Relaxed point defects in ZnGaLi2AlS5 (P21)

Each is one defect in a periodic cell, named by the atoms that it adds and removes. Nearby atoms may have rearranged, and its site needn't be the most stable one. Unless it was free, the lattice is the bulk crystal's, which may come from another functional.

P in place of one S atom (Al8Ga8Li16PS39Zn8, charge +1), loosely relaxed in r2SCAN+rVV10:
80
Lattice="7.7404 -6.2133 -0.0481 7.7404 6.2133 -0.0481 -2.0342 0 16.2666" pbc="T T T"
Zn 6.276 3.242 0.774
Zn 5.688 -3.061 1.004
S 9.6 -0.777 1.013
S 13.509 -0.8 1.021
Zn 9.59 3.113 1.044
S 1.812 -0.772 1.066
S 5.8 -0.718 1.083
Zn 9.452 -3.101 1.176
Ga 7.744 -0.018 2.047
S 7.486 -3.933 2.109
Ga -0.058 0.024 2.096
S 11.537 2.384 2.102
Li 11.533 -0.007 2.155
S 7.711 2.273 2.173
Li 3.806 -0.192 2.254
P 3.179 2.137 2.796
S 7.782 -0.718 4.222
S 7.72 5.445 4.198
Li 7.61 -3.09 4.297
Ga 4.199 3.383 4.342
Ga 3.81 -3.199 4.359
Li 7.731 3.072 4.399
S 3.792 -0.942 4.464
S 11.582 -0.647 4.458
S 2.059 2.122 4.746
Al 1.878 -0.133 5.253
Al 9.602 0.008 5.34
Li 5.787 -0.04 5.418
S 9.708 2.25 5.369
S 5.695 -3.831 5.472
Li 13.62 0.033 5.473
S 5.759 2.388 5.563
Li 9.735 -3.177 7.425
S 9.542 -0.779 7.438
S 1.821 -0.619 7.445
Al 5.767 -3.096 7.609
Li 9.716 3.162 7.595
S 5.859 -0.842 7.672
Al 5.823 3.112 7.704
S 5.866 5.36 7.725
S 7.686 -3.937 8.429
S 7.7 2.23 8.533
Al 0.001 0.025 8.625
Al 7.74 -0.034 8.592
Li 11.541 -0.02 8.59
S 3.973 -3.826 8.747
Li 3.84 -0.022 8.651
S 3.954 2.386 8.719
Li 7.694 -3.15 10.725
S 7.791 -0.74 10.728
S 11.488 -0.855 10.831
S 0.07 -0.697 10.758
Li 7.712 3.104 10.76
Al 3.867 -3.123 10.895
S 3.752 -0.865 10.882
Al 3.832 3.107 10.862
S 9.715 2.272 11.737
Li 5.771 -0.019 11.823
Ga 9.646 -0.006 11.83
Li 13.511 -0.007 11.771
S 1.968 2.283 11.797
Ga 1.922 0.005 11.887
S 5.705 2.391 11.905
S 5.719 -3.824 11.975
Li 9.502 3.128 13.945
Li 9.46 -3.093 13.979
S 9.509 -0.699 14.012
Ga 5.658 3.132 14.041
Ga 5.643 -3.094 14.14
S 5.652 -0.813 14.06
S 1.77 -0.68 14.072
S 5.645 5.412 14.062
S 3.721 -3.857 15.109
Zn -0.197 0.042 15.146
Zn 3.763 -0.018 15.12
Zn 7.546 0.016 15.086
Zn 11.475 0.027 15.053
S 3.751 2.334 15.067
S 7.528 2.353 15.099
S 7.524 -3.848 15.203

P in place of one S atom (Al8Ga8Li16PS39Zn8, charge +3), loosely relaxed in r2SCAN+rVV10:
80
Lattice="7.7404 -6.2133 -0.0481 7.7404 6.2133 -0.0481 -2.0342 0 16.2666" pbc="T T T"
Zn 9.254 -2.8 0.518
Zn 6.435 3.319 0.692
Zn 5.499 -2.769 0.893
S 1.995 -0.765 0.995
S 9.687 -0.67 0.978
S 13.689 -0.707 1.012
Zn 9.726 3.106 0.978
S 5.836 -0.538 1.085
Ga 0.164 -0.082 2.098
Li 11.686 0.013 2.117
Ga 7.814 0.071 2.061
S 7.84 2.348 2.129
S 11.674 2.414 2.119
S 8.231 -3.909 2.266
Li 3.815 -0.123 2.339
P 2.385 1.897 3.306
S 7.731 -0.65 4.21
S 7.73 5.494 4.215
Ga 3.791 -3.15 4.396
S 11.446 -0.639 4.395
Li 7.589 3.116 4.361
Li 7.536 -2.973 4.503
S 3.75 -0.895 4.537
Ga 3.748 3.39 4.502
S 9.561 -4.144 5.344
S 9.627 2.324 5.287
Li 13.528 -0.036 5.432
Al 9.528 0.095 5.353
S 5.531 2.414 5.4
S 5.632 -3.893 5.458
Al 1.825 -0.269 5.485
Li 5.747 -0.007 5.47
S 9.528 -0.702 7.433
Al 5.737 -3.164 7.612
S 1.793 -0.843 7.606
Li 9.671 2.985 7.592
Al 5.718 3.074 7.612
S 5.847 -0.916 7.656
S 5.834 5.312 7.672
Li 9.658 -3.001 7.838
S 7.639 -4.038 8.419
S 7.594 2.192 8.426
Li 3.834 -0.09 8.648
Al 7.69 -0.051 8.589
Li 11.556 -0.058 8.59
S 3.939 -3.892 8.716
Al -0.043 -0.076 8.667
S 3.918 2.312 8.695
Li 7.7 -3.183 10.691
S 7.817 -0.771 10.715
Li 7.722 3.067 10.672
Al 3.834 -3.124 10.828
S 11.514 -0.898 10.808
S 0.048 -0.746 10.805
Al 3.863 3.063 10.834
S 3.783 -0.877 10.879
Li 13.506 -0.012 11.731
S 1.984 2.257 11.746
S 9.713 2.265 11.712
Ga 1.938 -0.016 11.842
Li 5.805 -0.029 11.787
Ga 9.684 -0.009 11.778
S 5.694 -3.84 11.882
S 5.747 2.364 11.858
Li 9.625 -3.006 13.855
Li 9.667 3.096 13.929
Ga 5.705 -3.035 13.962
S 1.879 -0.704 14.047
S 9.609 -0.642 14.004
Ga 5.743 3.163 13.954
S 5.717 5.439 14.02
S 5.737 -0.77 14.054
S 7.645 -3.869 14.91
Zn -0.098 -0.012 15.045
Zn 3.829 0.068 15.048
Zn 7.65 0.115 14.992
Zn 11.578 0.056 15.021
S 3.841 2.401 15.021
S 7.628 2.418 15.036
S 3.941 -3.819 15.225

P in place of one S atom (Al8Ga8Li16PS39Zn8, charge +2, atomic moments summing to 0.5 μB), relaxed in r2SCAN+rVV10:
80
Lattice="7.7404 -6.2133 -0.0481 7.7404 6.2133 -0.0481 -2.0342 0 16.2666" pbc="T T T"
Zn 5.478 -2.846 0.895
Zn 9.896 -3.014 0.981
S 9.696 -0.728 1.014
S 13.704 -0.662 1.024
Zn 9.705 3.098 0.983
Zn 6.039 3.212 0.985
S 2.024 -0.781 1.074
S 5.878 -0.647 1.079
Ga 7.836 0.054 2.029
Li 11.682 -0.01 2.118
S 7.844 2.319 2.093
S 11.653 2.369 2.133
S 4.096 2.491 2.073
Ga 0.154 -0.222 2.183
Li 3.923 0.093 2.238
S 8.384 -4.094 2.649
S 7.695 -0.554 4.231
Ga 3.792 3.246 4.195
S 7.607 5.224 4.236
P 9.478 -4.201 4.435
Ga 3.731 -3.152 4.363
Li 7.223 -2.789 4.393
S 3.678 -0.878 4.416
S 11.431 -0.742 4.359
Li 7.525 2.802 4.394
Al 1.712 -0.298 5.307
Al 9.569 0.04 5.348
Li 13.462 -0.067 5.408
S 9.648 2.284 5.365
S 5.559 -3.89 5.505
Li 5.649 -0.02 5.468
S 5.396 2.349 5.505
S 9.503 -0.76 7.438
S 1.781 -0.633 7.494
Al 5.671 3.088 7.643
Li 9.642 3.143 7.621
Al 5.68 -3.134 7.651
S 5.816 -0.887 7.671
S 5.809 5.333 7.684
Li 9.623 -3.096 7.763
S 7.579 2.22 8.436
S 7.578 -3.988 8.478
Al 7.685 -0.033 8.586
Li 11.512 -0.039 8.609
Al -0.071 -0.027 8.652
Li 3.818 -0.04 8.673
S 3.886 -3.848 8.773
S 3.89 2.356 8.78
S 7.799 -0.725 10.726
Li 7.686 3.062 10.712
Li 7.662 -3.133 10.755
S 11.498 -0.859 10.845
S 0.057 -0.737 10.779
Al 3.839 -3.112 10.911
S 3.759 -0.858 10.9
Al 3.829 3.101 10.918
Li 5.782 -0.005 11.824
Ga 9.663 0.003 11.837
Li 13.521 0.002 11.768
S 1.938 2.281 11.805
S 9.693 2.279 11.751
Ga 1.918 0.005 11.882
S 5.711 2.39 11.926
S 5.694 -3.816 11.99
Li 9.563 -3.089 13.978
S 9.59 -0.686 14.033
Li 9.623 3.129 13.955
Ga 5.701 -3.032 14.122
S 5.719 -0.769 14.076
S 1.85 -0.679 14.081
Ga 5.717 3.153 14.062
S 5.74 5.432 14.051
Zn 11.583 0.01 15.042
Zn -0.116 0.017 15.138
Zn 3.823 0.089 15.085
Zn 7.63 0.057 15.067
S 3.838 2.414 15.113
S 7.631 2.381 15.056
S 3.859 -3.854 15.208
S 7.574 -3.86 15.151

P in place of one S atom (Al8Ga8Li16PS39Zn8, atomic moments summing to 0.5 μB), relaxed in r2SCAN+rVV10:
80
Lattice="7.7404 -6.2133 -0.0481 7.7404 6.2133 -0.0481 -2.0342 0 16.2666" pbc="T T T"
Zn 9.688 -3.092 1.032
S 9.681 -0.751 1.014
S 13.635 -0.726 1.02
Zn 9.693 3.141 1.007
Zn 5.915 -3.086 1.111
S 1.952 -0.736 1.064
S 5.889 -0.75 1.081
Zn 5.896 3.155 1.053
Ga 7.805 0.047 2.023
Ga 0.07 0.007 2.112
Li 11.646 0.012 2.148
S 7.8 2.321 2.067
S 3.938 2.432 2.116
S 11.66 2.409 2.099
S 7.825 -3.909 2.189
Li 3.912 0.027 2.217
S 7.727 -0.634 4.206
S 7.728 5.4 4.187
Ga 3.775 -3.143 4.336
Li 7.643 3.007 4.324
Ga 3.745 3.109 4.312
Li 7.475 -2.959 4.374
S 3.746 -0.875 4.429
S 11.484 -0.806 4.371
P 9.57 -3.973 5.178
Al 1.834 -0.091 5.31
Al 9.604 -0.008 5.288
S 9.676 2.247 5.302
Li 13.521 -0.074 5.365
Li 5.733 -0.01 5.432
S 5.609 2.384 5.449
S 5.613 -3.882 5.469
S 9.519 -0.708 7.438
S 1.779 -0.736 7.484
Li 9.635 3.069 7.546
Al 5.715 -3.15 7.602
Li 9.563 -3.078 7.597
Al 5.712 3.077 7.586
S 5.832 -0.893 7.669
S 5.83 5.33 7.679
S 7.58 -3.995 8.523
S 7.585 2.227 8.491
Al -0.033 -0.04 8.622
Li 3.792 -0.039 8.618
Al 7.698 -0.025 8.571
Li 11.535 -0.032 8.576
S 3.904 -3.84 8.741
S 3.882 2.379 8.705
S 7.803 -0.724 10.718
Li 7.687 3.069 10.741
Li 7.671 -3.134 10.762
S 11.501 -0.861 10.817
S 0.065 -0.735 10.77
Al 3.846 -3.116 10.876
S 3.766 -0.858 10.868
Al 3.838 3.093 10.855
S 9.71 2.277 11.747
Li 5.781 -0.006 11.821
Ga 9.668 -0.004 11.83
Li 13.522 -0.01 11.767
S 1.963 2.274 11.777
Ga 1.927 -0.007 11.878
S 5.696 2.393 11.927
S 5.691 -3.821 11.961
Li 9.589 -3.087 13.959
S 9.586 -0.681 14.016
Li 9.604 3.125 13.979
S 5.72 5.415 14.05
Ga 5.687 -3.074 14.121
S 5.715 -0.795 14.057
S 1.841 -0.684 14.064
Ga 5.68 3.132 14.095
S 7.604 -3.846 15.087
Zn -0.128 0.032 15.14
Zn 3.825 0.021 15.135
Zn 7.617 0.033 15.093
Zn 11.576 0.027 15.077
S 3.81 2.36 15.136
S 7.604 2.369 15.063
S 3.828 -3.85 15.181

P in place of one S atom (Al16Ga16Li32PS79Zn16, charge -1), relaxed in r2SCAN+rVV10:
160
Lattice="7.7404 -12.4266 -0.0481 7.7404 12.4266 -0.0481 -2.0342 0 16.2666" pbc="T T T"
S 9.648 -6.951 1.014
Zn 9.652 -3.086 1.04
S 9.673 -0.752 1.019
S 13.601 -0.747 1.04
Zn 9.654 3.126 1.029
S 9.674 5.468 1.021
Zn 5.86 -9.294 1.074
S 5.863 -6.955 1.087
Zn 1.895 -3.093 1.081
Zn 5.873 -3.091 1.079
S 1.9 -0.773 1.055
S 5.891 -0.772 1.067
Zn 2.004 3.098 1.137
Zn 5.772 3.105 1.136
S 5.88 5.479 1.075
Zn 5.861 9.348 1.089
Ga 7.791 0.034 2.046
Ga 7.785 6.233 2.047
S 7.748 -10.116 2.093
Ga 7.79 -6.195 2.059
S 7.766 -3.911 2.116
S 11.631 -3.808 2.109
Ga 0.045 0.037 2.102
P 3.895 2.277 2.124
S 7.78 2.306 2.085
S 11.634 2.413 2.104
S 7.76 8.516 2.12
Li 3.888 -6.196 2.216
S 3.888 -3.79 2.159
Li 3.886 -0.11 2.217
Li 11.626 0.011 2.165
Li 3.882 6.181 2.232
S 7.759 -6.939 4.224
S 7.756 -0.718 4.212
Ga 3.787 3.057 4.239
S 7.757 5.482 4.211
Li 7.712 -9.355 4.342
Li 7.672 -3.117 4.347
Ga 11.523 -3.126 4.292
S 0.022 -0.717 4.264
Li 7.655 3.068 4.332
Ga 11.534 3.088 4.287
Ga 3.783 -3.125 4.353
S 11.485 -0.842 4.396
S 11.483 5.371 4.397
Li 7.682 9.313 4.35
S 3.744 -0.859 4.474
S 3.751 5.38 4.479
Al 9.613 -6.232 5.301
S 9.684 -3.967 5.309
Al 9.599 -0.02 5.298
S 9.695 2.235 5.296
Al 9.594 6.179 5.303
S 5.662 -10.051 5.449
Li 5.78 -6.264 5.425
S 1.947 -3.994 5.354
Al 1.861 0.007 5.357
Li 5.773 -0.003 5.419
Li 13.522 -0.04 5.373
S 1.962 2.246 5.406
Li 5.774 6.166 5.434
S 5.654 -3.852 5.457
S 5.654 2.391 5.479
S 5.655 8.593 5.452
S 9.519 -0.739 7.44
S 9.519 5.469 7.449
S 9.513 -6.94 7.451
Li 9.651 -3.148 7.549
S 1.773 -0.745 7.495
Li 9.645 3.059 7.538
Al 5.743 -9.355 7.596
Li 1.914 -3.148 7.59
Al 5.74 -3.136 7.596
S 13.576 -0.884 7.634
Li 1.919 3.075 7.617
Al 5.744 3.072 7.604
Al 5.741 9.287 7.597
S 5.834 -7.097 7.685
S 5.838 -0.881 7.677
S 5.834 5.333 7.699
S 7.608 -10.204 8.513
S 7.609 -3.988 8.505
S 7.619 2.226 8.52
S 7.615 8.443 8.503
Li 3.792 -6.25 8.624
Al 7.707 -6.245 8.588
Al -0.029 -0.033 8.632
Li 3.789 -0.036 8.622
Al 7.71 -0.028 8.578
Li 11.532 -0.042 8.575
Li 3.788 6.173 8.629
Al 7.708 6.185 8.579
S 3.928 -3.84 8.735
S 11.668 -3.841 8.687
S 11.662 2.368 8.671
S 3.932 2.371 8.752
S 7.791 -6.939 10.738
S 7.794 -0.735 10.725
S 7.796 5.493 10.729
Li 7.672 -9.354 10.762
Li 7.674 -3.145 10.755
Al 11.585 -3.122 10.825
S 11.494 -0.866 10.821
S 0.054 -0.726 10.782
Li 7.681 3.08 10.754
Al 11.583 3.089 10.809
Li 7.674 9.29 10.754
S 3.751 -7.08 10.867
Al 3.846 -3.119 10.874
S 3.753 -0.864 10.872
Al 3.85 3.089 10.885
S 3.756 5.348 10.877
S 9.706 -3.941 11.738
S 9.706 2.27 11.731
Li 5.763 -6.221 11.827
Ga 9.661 -6.225 11.845
S 1.964 -3.936 11.788
Li 5.771 -0.009 11.826
Ga 9.657 -0.011 11.836
Li 13.507 -0.01 11.781
S 1.964 2.277 11.797
Li 5.77 6.206 11.827
Ga 9.662 6.209 11.838
S 5.679 -10.038 11.945
Ga 1.92 -0.003 11.895
S 5.707 2.391 11.947
S 5.69 -3.819 11.959
S 5.69 8.608 11.959
Li 1.825 -3.082 14.018
Li 9.566 -3.092 13.967
S 9.56 -0.69 14.018
Li 1.83 3.116 14.043
Li 9.569 3.125 13.956
S 9.561 5.528 14.019
Ga 5.653 -9.298 14.114
S 5.682 -7.013 14.055
Ga 5.663 -3.077 14.125
S 5.691 -0.798 14.061
S 1.819 -0.679 14.077
Ga 5.679 3.131 14.114
S 5.695 5.416 14.056
S 1.818 5.534 14.076
Ga 5.661 9.348 14.126
S 5.685 11.627 14.063
Zn 3.805 -6.193 15.145
Zn 7.578 -6.184 15.106
S 7.582 -3.844 15.089
Zn 7.59 0.028 15.1
Zn 11.541 0.021 15.1
Zn 3.806 0.051 15.146
S -0.182 2.374 15.128
S 3.819 2.373 15.148
S 7.602 2.361 15.079
S 11.514 2.357 15.097
Zn 3.812 6.239 15.148
Zn 7.587 6.239 15.1
S 7.583 8.573 15.085
S 3.786 -3.857 15.151
Zn -0.158 0.053 15.153
S 3.786 8.58 15.158
